Relaxed surfaces of Pr2CuO4 (Cmce)

Miller indices refer to the conventional cell with roughly a = 5.3 Å, b = 12.9 Å, c = 5.6 Å. A slab's termination, or an adsorbate's site, needn't be the most stable one. Unless it was free, the lattice is the bulk crystal's, which may come from another functional.

A (221) slab (10 Cu, 40 O and 20 Pr atoms, net moment 2 μB), relaxed in r2SCAN with the first 27 atoms held:
70
Lattice="7.0184 0 0 -1.9649 11.9292 0 0 0 27.4946" pbc="T T F"
O 4.792 4.868 11.697
O 0.36 3.209 12.032
O -0.622 9.174 12.032
Pr 4.368 10.724 11.993
Pr 1.668 7.794 12.11
O 3.209 2.122 12.226
Cu 0 4.97 12.636
O 3.809 7.818 13.046
O 0.622 0.767 13.24
Pr 5.35 2.147 13.161
O -0.36 6.732 13.24
Pr 0.686 11.146 13.279
O 2.227 5.072 13.574
Cu -0.982 8.45 13.747
O 2.827 11.827 13.92
Pr 4.368 5.753 14.216
Pr 1.668 2.823 14.333
O -0.622 4.203 14.255
O -1.605 10.168 14.255
O 1.244 9.081 14.449
Cu 0 0 14.859
O 3.809 2.848 15.269
Pr 3.385 9.106 15.384
O 6.658 1.761 15.463
Pr 0.686 6.176 15.502
O 5.676 7.726 15.463
O 2.227 0.102 15.797
O 0.896 4.703 8.336
Cu 2.537 3.899 8.404
O 3.115 11.567 8.354
O 0.464 10.776 8.707
Pr -1.728 11.828 8.881
Pr 2.48 9.382 9.06
O 4.058 3.163 9.215
Cu 0.888 6.35 9.162
O 1.181 2.011 9.582
Pr 3.627 0.818 9.785
Pr 6.372 3.604 9.841
O 0.442 8.057 9.772
O 4.669 9.679 9.871
O 3.068 7.115 10.246
Cu -0.112 9.855 10.275
O 5.746 0.961 10.882
O 0.494 5.599 10.903
Pr 5.239 7.271 10.972
O -0.421 11.631 11.016
Pr 2.71 4.231 11.152
O 2.15 10.088 11.345
Cu 0.996 1.466 11.461
Cu 6.069 3.462 16.048
O 2.908 6.775 16.134
O 4.225 11.266 16.414
Pr 4.279 0.856 16.467
O 5.491 5.239 16.456
O 1.239 4.114 16.575
Pr -0.188 9.629 16.843
Cu 5.147 6.94 17.135
Pr 0.784 1.175 17.607
O 0.431 7.231 17.639
O 4.627 8.608 17.647
O 2.17 9.814 17.566
Pr 3.367 4.105 17.662
O 5.872 2.822 17.902
O 2.874 1.9 18.059
Cu 3.978 10.415 18.115
Pr 2.598 7.435 18.479
O -1.3 10.994 18.516
Pr -0.189 4.957 18.571
O 4.643 6.082 18.725
O 1.954 5.268 19.169

A (111) slab (6 Cu, 24 O and 12 Pr atoms), relaxed in r2SCAN with the first 18 atoms held:
42
Lattice="7.0184 0 0 -1.9649 7.3052 0 0 0 26.0133" pbc="T T F"
O 3.809 6.896 10.973
Cu 0.982 0.406 11.449
O 0.36 2.197 11.41
Cu 0 4.058 11.449
O -0.36 5.92 11.489
O 3.209 1.221 11.926
O 2.227 4.441 12.312
Pr 4.368 5.285 12.717
Pr 5.35 1.529 12.809
O -0.622 3.82 13.225
O 0.622 0.238 13.304
Pr 1.668 2.53 13.72
Pr 0.686 6.079 13.812
O 2.827 6.923 14.217
O 3.809 2.838 14.603
O 5.414 5.444 15.04
Cu 0 0 15.079
Cu -0.982 3.653 15.079
Cu 1.937 0.71 7.762
O 1.209 2.471 7.776
Cu 1.066 4.395 7.786
O 0.234 6.132 7.789
O 3.045 4.972 8.838
O 4.104 1.303 8.915
Pr 6.306 1.989 9.263
Pr 5.252 5.558 9.297
O 1.179 0.492 9.546
O 0.309 4.184 9.569
Pr 1.663 6.565 9.987
Pr 2.704 2.868 10.064
O 4.849 3.624 10.733
O -0.43 1.849 15.08
O 1.244 4.33 15.517
O 2.208 0.466 15.662
Pr 4.328 1.144 16.397
Pr 3.381 4.731 16.49
Pr 0.752 2.123 17.122
O 5.869 3.605 17.123
Pr -0.192 5.821 17.113
O 4.845 7.246 17.129
O 2.894 2.707 17.532
O 1.961 6.327 17.501

A (120) slab (12 Cu, 48 O and 24 Pr atoms), relaxed in r2SCAN:
84
Lattice="5.4449 0 0 0 16.7265 0 0 0 27.6439" pbc="T T F"
O 3.896 6.059 7.833
O 4.271 14.422 7.833
Pr 2.678 7.955 8.117
Pr 0.044 16.318 8.116
O 0.408 8.258 8.426
O 2.315 16.621 8.426
Cu 2.763 4.875 8.607
Cu 5.404 13.239 8.607
O 5.036 1.232 9.531
O 1.368 4.086 9.531
O 3.132 9.595 9.531
O 1.355 12.45 9.531
Pr 2.749 1.786 9.755
Pr 5.41 6.253 9.801
Pr 5.418 10.149 9.755
Pr 2.757 14.616 9.801
O 3.985 4.166 9.851
O 4.183 12.529 9.851
O 2.431 6.774 10.222
O 0.292 15.137 10.222
Cu 5.428 3.242 10.596
Cu 2.739 11.605 10.596
O 5.179 8.073 11.368
O 2.988 16.436 11.368
Pr 5.365 0.199 11.743
O 1.364 2.38 11.651
Pr 2.802 8.563 11.743
O 1.358 10.743 11.651
O 4.109 2.579 11.86
Pr 2.618 4.692 11.864
O 4.058 10.942 11.86
Pr 0.104 13.056 11.864
O 0.259 5.113 12.272
O 2.464 13.477 12.272
Cu 2.725 1.658 12.797
Cu 5.443 10.021 12.797
O 2.988 6.497 13.354
O 5.18 14.86 13.354
O 1.358 0.736 13.742
Pr 5.389 6.927 13.727
O 1.364 9.099 13.742
Pr 2.778 15.29 13.727
O 4.081 0.913 13.902
Pr 0.056 3.085 13.917
O 4.086 9.276 13.902
Pr 2.667 11.448 13.917
O 2.457 3.515 14.29
O 0.265 11.879 14.29
Cu 2.72 8.354 14.847
Cu 0.002 16.717 14.847
O 5.186 4.899 15.372
O 2.981 13.262 15.372
Pr 2.827 5.32 15.78
O 1.336 7.433 15.783
Pr 5.341 13.683 15.78
O 1.387 15.797 15.783
Pr 2.643 1.45 15.901
Pr 0.08 9.813 15.901
O 4.081 7.632 15.993
O 4.087 15.996 15.993
O 0.266 1.939 16.276
O 2.457 10.303 16.276
Cu 0.016 6.771 17.048
Cu 2.706 15.134 17.048
O 3.014 3.238 17.422
O 5.153 11.601 17.422
Pr 0.035 3.76 17.843
O 1.46 5.846 17.793
Pr 2.688 12.123 17.843
O 1.262 14.21 17.793
Pr 2.696 8.226 17.889
Pr 0.026 16.589 17.889
O 2.313 0.417 18.113
O 4.077 5.926 18.113
O 0.409 8.78 18.113
O 4.09 14.289 18.113
Cu 2.682 5.137 19.037
Cu 0.041 13.5 19.037
O 5.037 1.754 19.217
O 3.13 10.117 19.217
Pr 2.767 2.057 19.527
Pr 5.401 10.42 19.527
O 1.549 3.953 19.811
O 1.174 12.316 19.811

A (100) slab (8 Cu, 32 O and 16 Pr atoms), relaxed in r2SCAN:
56
Lattice="5.4449 0 0 0 13.0174 0 0 0 26.0635" pbc="T T F"
O 4.439 6.619 7.978
O 1.717 12.908 7.978
Cu 2.842 6.599 8.95
Cu 0.119 12.927 8.95
Pr 2.522 1.811 9.198
Pr 5.244 4.697 9.197
Pr 5.434 8.349 9.244
Pr 2.712 11.177 9.244
O 0.214 2.356 9.3
O 2.937 4.152 9.3
O 2.388 8.827 9.31
O 5.111 10.7 9.31
O 4.014 0.119 10.12
O 1.292 6.39 10.119
O 4.009 6.635 10.563
O 1.287 12.891 10.563
Pr 0.025 1.802 11.673
O 2.449 2.353 11.707
O 5.172 4.156 11.707
Pr 2.747 4.707 11.672
Cu 0.028 6.518 11.707
Pr 2.64 8.31 11.748
O 0.205 8.873 11.745
O 2.928 10.654 11.745
Pr 5.363 11.216 11.748
Cu 2.75 13.008 11.708
O 4.197 0.112 12.899
O 1.474 6.396 12.899
O 4.197 6.621 13.164
O 1.474 12.905 13.165
Pr 2.64 1.801 14.315
O 0.205 2.364 14.319
O 2.928 4.145 14.319
Pr 5.363 4.708 14.315
Cu 0.028 0.009 14.356
Cu 2.75 6.5 14.356
Pr 0.025 8.31 14.391
O 2.449 8.862 14.356
O 5.172 10.665 14.357
Pr 2.747 11.216 14.391
O 4.009 0.126 15.501
O 1.287 6.383 15.501
O 4.014 6.628 15.944
O 1.292 12.898 15.944
Pr 5.434 1.841 16.82
O 2.388 2.318 16.753
O 5.111 4.192 16.753
Pr 2.712 4.669 16.819
O 0.214 8.865 16.764
O 2.937 10.661 16.763
Pr 2.522 8.32 16.866
Pr 5.244 11.206 16.866
Cu 2.842 0.09 17.113
Cu 0.119 6.419 17.113
O 4.439 0.11 18.086
O 1.717 6.399 18.086

A (110) slab (6 Cu, 24 O and 12 Pr atoms), relaxed in r2SCAN with the first 14 atoms held:
42
Lattice="5.4449 0 0 0 7.0184 0 0 0 29.4979" pbc="T T F"
Pr 0.069 2.651 12.65
O 2.432 3.209 12.876
O 1.361 0.36 13.142
O 4.084 0.622 13.248
O 5.155 4.792 13.514
Pr 2.792 5.35 13.739
Cu 0 0 14.412
Pr 2.653 1.668 15.085
O 0.29 2.227 15.311
O 1.361 6.396 15.577
O 4.084 6.658 15.683
O 3.012 3.809 15.949
Pr 5.375 4.368 16.175
Cu 2.722 6.036 16.848
Pr 0.112 4.507 8.08
O 2.334 5.176 8.286
O 1.365 2.404 8.367
O 4.139 2.576 8.393
Pr 2.794 0.338 8.918
O 5.047 6.566 8.951
Cu 0.006 1.88 9.458
Pr 2.69 3.652 10.162
O 0.234 4.131 10.497
O 1.324 1.322 10.674
O 4.11 1.597 10.774
O 2.945 5.811 11.211
Pr 5.365 6.298 11.329
Cu 2.721 0.973 11.959
Pr 0.082 0.66 17.492
O 2.49 1.26 17.625
O 1.35 5.38 18.072
O 4.074 5.67 18.154
O 5.169 2.844 18.317
Pr 2.754 3.421 18.402
Cu 5.373 5.103 19.472
O 0.381 0.378 19.862
Pr 2.583 6.521 20.047
O 3.87 4.388 20.431
Pr 5.252 2.414 20.728
O 1.245 4.503 20.765
O 3.153 1.499 21.194
Cu 2.405 3.17 21.331

A (001) slab (4 Cu, 16 O and 8 Pr atoms), relaxed in r2SCAN with the first 12 atoms held:
28
Lattice="5.2517 0 0 -2.6259 6.5087 0 0 0 26.4497" pbc="T T F"
O 0 4.108 11.574
Pr 2.626 4.71 11.794
Cu 2.626 0 11.864
Pr 0 1.799 11.933
O 2.626 2.401 12.154
O -1.313 6.367 13.225
O 1.313 6.367 13.225
O 0 2.401 14.296
Pr 2.626 1.799 14.517
Cu 0 0 14.586
Pr 0 4.71 14.656
O 2.626 4.108 14.876
O 3.54 0.007 8.039
Cu 5.163 0.112 9.032
O 0.142 2.235 9.217
Pr 2.67 1.776 9.258
Pr 0.068 4.643 9.261
O 2.697 4.186 9.428
O 1.369 0.029 10.322
O 3.992 0.112 10.652
O 1.366 0.112 15.798
O 3.995 0.029 16.128
O 0.071 4.186 17.022
Pr 0.044 1.776 17.192
O 2.767 2.235 17.233
Pr 2.694 4.643 17.188
Cu 2.537 0.112 17.418
O 0.914 0.007 18.41

A (151) slab (10 Cu, 40 O and 20 Pr atoms, net moment 2 μB), relaxed in r2SCAN with the first 28 atoms held:
70
Lattice="7.5649 0 0 1.5499 11.4745 0 0 0 26.3859" pbc="T T F"
O 3.305 10.976 11.165
Pr 5.382 6.723 11.739
Pr 1.5 6.802 11.684
O 1.478 2.505 11.84
O 5.264 9.259 12.004
O 5.678 2.174 12.068
Cu 3.373 9.339 12.121
Cu 7.155 9.339 12.121
O 7.083 5.03 12.174
O 1.482 9.419 12.237
O 3.718 4.698 12.402
Pr 7.378 0.481 12.503
Pr 3.696 0.402 12.558
O 3.441 7.702 13.076
O 7.224 7.863 13.309
Pr 5.419 3.689 13.828
Pr 1.736 3.609 13.883
O 6.947 10.867 13.984
O 1.618 6.146 14.149
O 3.582 10.535 14.212
O 3.437 1.917 14.318
Cu 3.509 6.226 14.265
Cu 7.292 6.226 14.265
O 5.401 6.306 14.381
O 7.637 1.585 14.546
Pr 5.282 8.843 14.647
Pr 1.6 8.763 14.702
O 7.36 4.589 15.221
O 1.354 6.167 7.249
Cu 1.399 4.404 7.75
O 5.232 8.135 7.985
O 3.131 10.775 8.336
Pr 3.352 6.677 8.428
Pr 6.909 6.69 8.37
Cu 1.445 1.096 8.749
O 1.575 2.928 8.787
O 5.428 2.747 9.223
Pr 4.937 9.97 9.521
O 5.184 5.593 9.599
Pr 1.517 9.989 9.758
O 7.329 0.961 9.878
Cu 5.464 1.052 9.85
O 3.646 0.989 9.99
O 1.978 5.368 10.006
O 3.081 8.183 10.074
O 7.437 7.857 10.212
Pr 3.445 3.445 10.354
Pr 7.361 3.426 10.414
O 7.046 10.854 10.767
O 3.609 4.718 15.594
Pr 1.715 0.707 15.982
Pr 5.73 0.661 16.046
O 3.315 7.792 16.079
O 7.495 7.426 16.336
O 5.498 3.118 16.441
O 1.784 3.167 16.519
Cu 3.652 3.091 16.58
Pr 1.532 5.601 16.623
O 5.514 9.974 16.632
O 8.885 10.047 16.706
Pr 5.671 5.663 16.819
O 3.696 1.364 17.275
O 7.495 1.222 17.405
Cu 7.475 3.043 17.426
O 7.467 4.831 18.006
Pr 7.065 9.003 18.031
Pr 3.777 9.071 17.986
O 5.262 7.453 18.277
Cu 3.773 0.279 18.691
O 5.408 10.112 19.365

A (132) slab (10 Cu, 40 O and 20 Pr atoms), relaxed in r2SCAN with the first 25 atoms held:
70
Lattice="8.8828 0 0 -2.4404 9.9229 0 0 0 25.8833" pbc="T T F"
O 4.382 1.587 11.06
Pr 6.942 6.781 11.074
O 1.326 1.276 11.406
O 4.34 6.372 11.544
O 6.471 4.186 11.666
Pr 1.861 5.807 11.769
Cu 2.445 2.686 12.003
Pr 0.589 9.488 12.237
O 7.301 1.186 12.34
O -1.89 8.923 12.462
O 3.564 4.096 12.6
O 0.508 3.784 12.946
Pr 4.391 8.514 12.932
Cu 4.89 5.372 13.059
Pr 5.389 2.23 13.185
O 0.389 6.959 13.171
O 6.216 6.648 13.518
O 2.788 1.821 13.655
O 2.479 9.558 13.777
Pr 0.308 1.256 13.88
Cu -1.548 8.058 14.115
Pr -0.963 4.937 14.349
O 3.309 6.558 14.452
O 5.44 4.372 14.574
O -0.429 9.468 14.711
O 0.88 3.089 7.742
Cu 7.965 3.007 8.053
Pr 5.927 8.353 8.222
O 3.625 8.414 8.279
O 3.802 0.213 8.401
Cu 1.668 4.46 8.661
Pr 1.246 7.835 8.793
Pr 1.949 1.335 9.047
O 6.372 2.866 8.997
O 8.466 0.729 9.119
O 5.817 6.239 9.096
O 2.683 5.878 9.287
O -0.92 8.495 9.439
Pr 5.848 0.598 9.561
Cu 3.919 7.256 9.849
Pr 4.722 4.224 10.04
O 2.246 3.459 10.23
O -0.023 5.541 10.386
O 5.075 8.657 10.504
Pr -0.543 3.24 10.846
Cu 8.834 0.022 10.909
O 2.03 8.256 10.891
O 5.505 9.33 14.899
Pr 2.709 4.019 14.989
Cu 3.388 0.782 15.157
O 7.632 2.531 15.223
O 4.676 2.066 15.57
Pr 1.525 7.54 15.626
O 0.876 5.184 15.798
O -1.47 7.265 15.846
Pr 5.061 6.5 16.038
Cu 5.806 3.477 16.242
Pr 6.401 0.222 16.482
O 1.763 2.282 16.616
O 7.069 4.81 16.836
O 3.745 0.087 16.914
O 4.064 4.393 16.92
O 3.524 7.942 16.856
Pr -1.083 9.391 17.011
Pr -0.391 2.904 17.351
Cu -0.824 6.263 17.36
O 8.392 0.619 17.711
Pr 3.807 2.271 17.84
O 6.098 2.307 17.824
O 0.148 7.633 17.903
